Relaxed structures from a DFT study of the reaction Ga (second layer) + Si (top layer) → Ga (top layer) + Si (second layer) (direct exchange between the top two layers; the two bonded atoms swap places directly, with no adatom or vacancy to help) on clean Si(001)-2×1, strained by +1.5% in its plane

They can include metastable forms and reference structures, such as a clean host or a free molecule. Learned potentials proposed many of the starting structures, and made any amorphous part.

A slab (GaH32Si111, net moment 1 μB), relaxed in r2SCAN+rVV10 with the first 64 atoms held:
144
Lattice="15.6054 0 0 0 15.6054 0 0 0 22.5" pbc="T T F"
H 1.951 0.807 6
H 5.852 0.807 6
H 9.753 0.807 6
H 13.655 0.807 6
H 1.951 3.094 6
H 5.852 3.094 6
H 9.753 3.094 6
H 13.655 3.094 6
H 1.951 4.708 6
H 5.852 4.708 6
H 9.753 4.708 6
H 13.655 4.708 6
H 1.951 6.996 6
H 5.852 6.996 6
H 9.753 6.996 6
H 13.655 6.996 6
H 1.951 8.61 6
H 5.852 8.61 6
H 9.753 8.61 6
H 13.655 8.61 6
H 1.951 10.897 6
H 5.852 10.897 6
H 9.753 10.897 6
H 13.655 10.897 6
H 1.951 12.511 6
H 5.852 12.511 6
H 9.753 12.511 6
H 13.655 12.511 6
H 1.951 14.798 6
H 5.852 14.798 6
H 9.753 14.798 6
H 13.655 14.798 6
Si 1.951 1.951 6.955
Si 5.852 1.951 6.955
Si 9.753 1.951 6.955
Si 13.655 1.951 6.955
Si 1.951 5.852 6.955
Si 5.852 5.852 6.955
Si 9.753 5.852 6.955
Si 13.655 5.852 6.955
Si 1.951 9.753 6.955
Si 5.852 9.753 6.955
Si 9.753 9.753 6.955
Si 13.655 9.753 6.955
Si 1.951 13.655 6.955
Si 5.852 13.655 6.955
Si 9.753 13.655 6.955
Si 13.655 13.655 6.955
Si 0 1.951 8.3
Si 3.901 1.951 8.3
Si 7.803 1.951 8.3
Si 11.704 1.951 8.3
Si 0 5.852 8.3
Si 3.901 5.852 8.3
Si 7.803 5.852 8.3
Si 11.704 5.852 8.3
Si 0 9.753 8.3
Si 3.901 9.753 8.3
Si 7.803 9.753 8.3
Si 11.704 9.753 8.3
Si 0 13.655 8.3
Si 3.901 13.655 8.3
Si 7.803 13.655 8.3
Si 11.704 13.655 8.3
Si 3.924 0 9.648
Si 7.741 0 9.639
Si 11.723 -0.002 9.643
Si 3.951 3.893 9.63
Si 15.58 3.898 9.639
Si 3.917 7.805 9.638
Si 11.727 7.802 9.641
Si 15.542 7.803 9.635
Si 3.963 11.706 9.631
Si 7.789 11.706 9.641
Si 11.77 11.704 9.638
Si 15.596 11.706 9.639
Si 15.55 15.604 9.634
Si 7.778 3.906 9.657
Si 11.735 3.911 9.663
Si 7.755 7.798 9.653
Si 1.922 0 10.879
Si 9.724 0.014 10.876
Si 1.972 3.896 10.874
Si 9.752 3.945 10.945
Si 1.916 7.804 10.872
Si 9.747 7.798 10.899
Si 1.988 11.706 10.877
Si 9.788 11.725 10.881
Si 5.832 0.001 11.098
Si 5.852 3.886 11.077
Si 13.676 3.894 11.085
Si 5.82 7.784 11.081
Si 13.635 7.797 11.088
Si 5.875 11.708 11.074
Si 13.693 11.706 11.079
Si 13.639 15.598 11.077
Si 1.956 1.95 12.188
Si 9.754 1.953 12.197
Si 1.916 5.851 12.172
Si 1.958 9.754 12.18
Si 9.815 9.764 12.172
Si 1.961 13.654 12.186
Si 9.765 13.673 12.19
Si 9.781 5.917 12.311
Si 5.87 1.949 12.505
Si 13.671 1.934 12.473
Si 5.757 5.826 12.455
Si 13.675 5.839 12.483
Si 5.83 9.752 12.452
Si 13.682 9.759 12.47
Si 5.858 13.646 12.485
Si 13.673 13.654 12.476
Si 0.122 1.838 13.714
Si 11.614 2.015 13.699
Si 3.791 2.051 13.716
Si 3.729 5.732 13.687
Si 11.654 5.75 13.746
Si 0.113 5.949 13.711
Si 0.129 9.651 13.708
Si 7.906 9.746 13.653
Si 11.63 9.842 13.691
Si 3.785 9.853 13.714
Si 3.793 13.549 13.716
Si 11.612 13.557 13.704
Si 7.926 13.743 13.719
Si 0.129 13.753 13.714
Si 7.944 1.795 13.751
Ga 7.689 5.739 13.859
Si 0.993 3.893 14.438
Si 8.779 7.719 14.431
Si 2.896 7.796 14.428
Si 1.011 11.7 14.439
Si 8.889 11.728 14.397
Si 2.911 15.602 14.44
Si 10.715 15.586 14.436
Si 8.879 3.803 14.481
Si 11.07 7.807 14.725
Si 3.218 3.898 15.129
Si 11.11 3.856 15.101
Si 0.671 7.801 15.122
Si 3.24 11.701 15.133
Si 11.097 11.698 15.106
Si 0.684 15.598 15.131
Si 8.487 15.558 15.158

A slab (GaH32Si111, net moment 1 μB), relaxed in r2SCAN+rVV10 with the first 64 atoms held:
144
Lattice="15.6054 0 0 0 15.6054 0 0 0 22.5" pbc="T T F"
H 1.951 0.807 6
H 5.852 0.807 6
H 9.753 0.807 6
H 13.655 0.807 6
H 1.951 3.094 6
H 5.852 3.094 6
H 9.753 3.094 6
H 13.655 3.094 6
H 1.951 4.708 6
H 5.852 4.708 6
H 9.753 4.708 6
H 13.655 4.708 6
H 1.951 6.996 6
H 5.852 6.996 6
H 9.753 6.996 6
H 13.655 6.996 6
H 1.951 8.61 6
H 5.852 8.61 6
H 9.753 8.61 6
H 13.655 8.61 6
H 1.951 10.897 6
H 5.852 10.897 6
H 9.753 10.897 6
H 13.655 10.897 6
H 1.951 12.511 6
H 5.852 12.511 6
H 9.753 12.511 6
H 13.655 12.511 6
H 1.951 14.798 6
H 5.852 14.798 6
H 9.753 14.798 6
H 13.655 14.798 6
Si 1.951 1.951 6.955
Si 5.852 1.951 6.955
Si 9.753 1.951 6.955
Si 13.655 1.951 6.955
Si 1.951 5.852 6.955
Si 5.852 5.852 6.955
Si 9.753 5.852 6.955
Si 13.655 5.852 6.955
Si 1.951 9.753 6.955
Si 5.852 9.753 6.955
Si 9.753 9.753 6.955
Si 13.655 9.753 6.955
Si 1.951 13.655 6.955
Si 5.852 13.655 6.955
Si 9.753 13.655 6.955
Si 13.655 13.655 6.955
Si 0 1.951 8.3
Si 3.901 1.951 8.3
Si 7.803 1.951 8.3
Si 11.704 1.951 8.3
Si 0 5.852 8.3
Si 3.901 5.852 8.3
Si 7.803 5.852 8.3
Si 11.704 5.852 8.3
Si 0 9.753 8.3
Si 3.901 9.753 8.3
Si 7.803 9.753 8.3
Si 11.704 9.753 8.3
Si 0 13.655 8.3
Si 3.901 13.655 8.3
Si 7.803 13.655 8.3
Si 11.704 13.655 8.3
Si 7.78 0 9.637
Si 11.761 0.003 9.64
Si 15.588 -0.001 9.639
Si 3.917 3.899 9.638
Si 7.762 3.904 9.649
Si 11.729 3.903 9.642
Si 15.546 3.9 9.635
Si 3.962 7.806 9.636
Si 15.587 7.804 9.641
Si 3.917 11.705 9.645
Si 7.746 11.702 9.646
Si 15.543 11.705 9.635
Si 3.953 15.602 9.629
Si 7.791 7.803 9.652
Si 11.751 7.799 9.656
Si 11.714 11.705 9.651
Si 1.92 3.901 10.877
Si 9.748 3.932 10.903
Si 1.982 7.806 10.875
Si 9.772 7.819 10.926
Si 1.916 11.702 10.878
Si 9.721 11.694 10.903
Si 1.979 15.601 10.875
Si 9.773 15.604 10.879
Si 5.829 3.901 11.073
Si 13.639 3.902 11.084
Si 5.873 7.817 11.082
Si 13.684 7.808 11.086
Si 5.825 11.698 11.09
Si 13.632 11.701 11.081
Si 5.865 15.586 11.066
Si 13.684 15.598 11.082
Si 1.951 1.948 12.178
Si 9.797 1.965 12.183
Si 1.951 5.854 12.179
Si 1.951 9.753 12.189
Si 1.951 13.653 12.184
Si 9.759 13.661 12.192
Si 9.781 5.854 12.258
Si 9.738 9.772 12.25
Si 5.807 1.932 12.442
Si 13.673 1.942 12.471
Si 5.823 5.854 12.454
Si 13.669 5.853 12.474
Si 5.863 9.759 12.499
Si 13.653 9.76 12.482
Si 13.661 13.648 12.477
Si 5.847 13.653 12.483
Si 3.772 1.837 13.713
Si 11.618 1.841 13.702
Si 7.866 1.889 13.656
Si 0.124 2.047 13.707
Si 0.122 5.754 13.703
Si 7.841 5.9 13.721
Si 3.778 5.963 13.706
Si 11.645 6.006 13.745
Si 3.788 9.649 13.71
Si 0.113 9.855 13.711
Si 0.117 13.548 13.714
Si 7.911 13.542 13.719
Si 11.597 13.723 13.699
Si 3.782 13.754 13.713
Si 11.621 9.609 13.756
Si 7.901 9.85 13.758
Si 2.91 3.903 14.428
Si 8.752 3.899 14.364
Si 0.998 7.806 14.438
Si 2.904 11.698 14.438
Si 10.723 11.661 14.423
Si 8.878 15.533 14.421
Si 1 15.599 14.439
Si 11.029 3.916 14.64
Ga 8.926 7.867 14.661
Si 0.683 3.902 15.11
Si 3.229 7.806 15.129
Si 0.677 11.701 15.126
Si 8.495 11.713 15.099
Si 3.229 15.598 15.135
Si 11.093 15.584 15.112
Si 11.282 7.802 15.273

A slab (GaH32Si111, net moment 1 μB), relaxed in r2SCAN+rVV10 with the first 64 atoms held:
144
Lattice="15.6054 0 0 0 15.6054 0 0 0 22.5" pbc="T T F"
H 1.951 0.807 6
H 5.852 0.807 6
H 9.753 0.807 6
H 13.655 0.807 6
H 1.951 3.094 6
H 5.852 3.094 6
H 9.753 3.094 6
H 13.655 3.094 6
H 1.951 4.708 6
H 5.852 4.708 6
H 9.753 4.708 6
H 13.655 4.708 6
H 1.951 6.996 6
H 5.852 6.996 6
H 9.753 6.996 6
H 13.655 6.996 6
H 1.951 8.61 6
H 5.852 8.61 6
H 9.753 8.61 6
H 13.655 8.61 6
H 1.951 10.897 6
H 5.852 10.897 6
H 9.753 10.897 6
H 13.655 10.897 6
H 1.951 12.511 6
H 5.852 12.511 6
H 9.753 12.511 6
H 13.655 12.511 6
H 1.951 14.798 6
H 5.852 14.798 6
H 9.753 14.798 6
H 13.655 14.798 6
Si 1.951 1.951 6.955
Si 5.852 1.951 6.955
Si 9.753 1.951 6.955
Si 13.655 1.951 6.955
Si 1.951 5.852 6.955
Si 5.852 5.852 6.955
Si 9.753 5.852 6.955
Si 13.655 5.852 6.955
Si 1.951 9.753 6.955
Si 5.852 9.753 6.955
Si 9.753 9.753 6.955
Si 13.655 9.753 6.955
Si 1.951 13.655 6.955
Si 5.852 13.655 6.955
Si 9.753 13.655 6.955
Si 13.655 13.655 6.955
Si 0 1.951 8.3
Si 3.901 1.951 8.3
Si 7.803 1.951 8.3
Si 11.704 1.951 8.3
Si 0 5.852 8.3
Si 3.901 5.852 8.3
Si 7.803 5.852 8.3
Si 11.704 5.852 8.3
Si 0 9.753 8.3
Si 3.901 9.753 8.3
Si 7.803 9.753 8.3
Si 11.704 9.753 8.3
Si 0 13.655 8.3
Si 3.901 13.655 8.3
Si 7.803 13.655 8.3
Si 11.704 13.655 8.3
Si 7.789 -0.001 9.641
Si 11.771 0 9.636
Si 15.597 -0.001 9.638
Si 3.916 3.899 9.638
Si 11.727 3.902 9.641
Si 15.542 3.901 9.635
Si 3.952 7.811 9.63
Si 15.581 7.806 9.639
Si 3.923 11.704 9.648
Si 7.741 11.704 9.64
Si 11.723 11.705 9.642
Si 15.55 11.706 9.634
Si 3.964 15.604 9.632
Si 7.753 3.906 9.653
Si 7.779 7.798 9.659
Si 11.735 7.792 9.664
Si 1.916 3.899 10.873
Si 9.746 3.904 10.898
Si 1.973 7.807 10.873
Si 9.754 7.758 10.947
Si 1.922 11.703 10.88
Si 9.724 11.689 10.877
Si 1.989 15.604 10.877
Si 9.79 15.584 10.878
Si 13.694 -0.002 11.077
Si 5.818 3.918 11.082
Si 13.635 3.907 11.087
Si 5.852 7.818 11.078
Si 13.676 7.81 11.084
Si 5.832 11.703 11.099
Si 13.639 11.711 11.076
Si 5.876 15.601 11.075
Si 9.815 1.937 12.169
Si 1.959 1.95 12.182
Si 1.916 5.853 12.171
Si 1.958 9.753 12.188
Si 9.756 9.751 12.201
Si 9.763 13.638 12.189
Si 1.959 13.655 12.185
Si 9.78 5.783 12.312
Si 13.682 1.945 12.468
Si 5.831 1.952 12.454
Si 5.754 5.877 12.456
Si 13.677 5.865 12.483
Si 5.869 9.756 12.506
Si 13.673 9.77 12.471
Si 5.857 13.663 12.488
Si 13.671 13.656 12.475
Si 3.785 1.852 13.716
Si 11.63 1.859 13.691
Si 7.911 1.96 13.651
Si 0.129 2.056 13.709
Si 0.115 5.752 13.712
Si 3.726 5.974 13.688
Si 11.656 5.951 13.743
Si 3.79 9.653 13.72
Si 11.62 9.694 13.701
Si 0.123 9.862 13.711
Si 0.126 13.558 13.712
Si 7.926 13.568 13.721
Si 3.79 13.762 13.717
Si 11.611 13.756 13.704
Si 7.944 9.911 13.751
Ga 7.685 5.962 13.861
Si 1.009 0.005 14.438
Si 2.892 3.909 14.427
Si 8.778 3.986 14.438
Si 0.997 7.808 14.438
Si 2.911 11.707 14.443
Si 10.716 11.726 14.439
Si 8.892 15.584 14.399
Si 8.872 7.901 14.482
Si 11.071 3.895 14.726
Si 3.237 0.004 15.134
Si 11.103 0.007 15.115
Si 0.668 3.902 15.13
Si 3.222 7.806 15.138
Si 11.105 7.846 15.091
Si 0.682 11.71 15.12
Si 8.49 11.752 15.161

A slab (GaH32Si111, net moment 1 μB), relaxed in r2SCAN+rVV10 with the first 64 atoms held:
144
Lattice="15.6054 0 0 0 15.6054 0 0 0 22.5" pbc="T T F"
H 1.951 0.807 6
H 5.852 0.807 6
H 9.753 0.807 6
H 13.655 0.807 6
H 1.951 3.094 6
H 5.852 3.094 6
H 9.753 3.094 6
H 13.655 3.094 6
H 1.951 4.708 6
H 5.852 4.708 6
H 9.753 4.708 6
H 13.655 4.708 6
H 1.951 6.996 6
H 5.852 6.996 6
H 9.753 6.996 6
H 13.655 6.996 6
H 1.951 8.61 6
H 5.852 8.61 6
H 9.753 8.61 6
H 13.655 8.61 6
H 1.951 10.897 6
H 5.852 10.897 6
H 9.753 10.897 6
H 13.655 10.897 6
H 1.951 12.511 6
H 5.852 12.511 6
H 9.753 12.511 6
H 13.655 12.511 6
H 1.951 14.798 6
H 5.852 14.798 6
H 9.753 14.798 6
H 13.655 14.798 6
Si 1.951 1.951 6.955
Si 5.852 1.951 6.955
Si 9.753 1.951 6.955
Si 13.655 1.951 6.955
Si 1.951 5.852 6.955
Si 5.852 5.852 6.955
Si 9.753 5.852 6.955
Si 13.655 5.852 6.955
Si 1.951 9.753 6.955
Si 5.852 9.753 6.955
Si 9.753 9.753 6.955
Si 13.655 9.753 6.955
Si 1.951 13.655 6.955
Si 5.852 13.655 6.955
Si 9.753 13.655 6.955
Si 13.655 13.655 6.955
Si 0 1.951 8.3
Si 3.901 1.951 8.3
Si 7.803 1.951 8.3
Si 11.704 1.951 8.3
Si 0 5.852 8.3
Si 3.901 5.852 8.3
Si 7.803 5.852 8.3
Si 11.704 5.852 8.3
Si 0 9.753 8.3
Si 3.901 9.753 8.3
Si 7.803 9.753 8.3
Si 11.704 9.753 8.3
Si 0 13.655 8.3
Si 3.901 13.655 8.3
Si 7.803 13.655 8.3
Si 11.704 13.655 8.3
Si 7.791 0 9.649
Si 11.757 0.003 9.648
Si 3.923 3.901 9.646
Si 7.757 3.901 9.649
Si 11.723 3.901 9.649
Si 15.545 3.901 9.636
Si 3.956 7.809 9.629
Si 7.791 7.802 9.649
Si 11.757 7.8 9.649
Si 15.589 7.806 9.639
Si 3.916 11.704 9.645
Si 7.737 11.704 9.637
Si 11.719 11.704 9.643
Si 15.543 11.704 9.636
Si 3.957 15.599 9.629
Si 15.589 15.602 9.639
Si 9.78 0.013 10.913
Si 1.92 3.901 10.876
Si 9.735 3.902 10.91
Si 1.982 7.806 10.874
Si 9.78 7.791 10.913
Si 1.915 11.704 10.878
Si 9.716 11.704 10.874
Si 1.982 15.602 10.875
Si 5.836 3.901 11.089
Si 13.638 3.901 11.087
Si 5.866 7.821 11.066
Si 13.686 7.808 11.081
Si 5.823 11.704 11.09
Si 13.631 11.704 11.083
Si 5.866 15.587 11.066
Si 13.686 15.601 11.08
Si 1.951 1.948 12.179
Si 9.782 1.966 12.242
Si 9.782 5.838 12.242
Si 1.952 5.855 12.179
Si 1.952 9.754 12.186
Si 9.752 9.762 12.195
Si 9.752 13.647 12.194
Si 1.952 13.654 12.185
Si 5.823 1.921 12.452
Si 13.671 1.94 12.471
Si 5.822 5.881 12.452
Si 13.671 5.863 12.472
Si 5.853 9.756 12.488
Si 13.662 9.758 12.479
Si 5.853 13.652 12.489
Si 13.662 13.65 12.479
Si 3.778 1.837 13.705
Si 7.849 1.895 13.708
Si 11.636 1.893 13.726
Si 0.122 2.049 13.703
Si 0.123 5.753 13.703
Si 7.848 5.907 13.708
Si 11.636 5.911 13.726
Si 3.778 5.967 13.705
Si 3.785 9.653 13.715
Si 11.6 9.668 13.711
Si 0.119 9.857 13.715
Si 7.916 9.89 13.73
Si 0.119 13.55 13.715
Si 7.916 13.517 13.73
Si 11.6 13.741 13.71
Si 3.784 13.756 13.715
Si 2.914 3.902 14.423
Si 1.002 7.805 14.437
Si 8.852 7.876 14.407
Si 2.902 11.704 14.442
Si 10.708 11.704 14.446
Si 8.853 15.531 14.406
Si 1.001 15.603 14.437
Ga 8.786 3.901 14.596
Si 11.168 3.902 14.858
Si 11.069 0.002 15.092
Si 0.689 3.901 15.107
Si 3.229 7.806 15.132
Si 11.069 7.801 15.093
Si 0.673 11.704 15.133
Si 3.229 15.602 15.132
Si 8.476 11.704 15.166
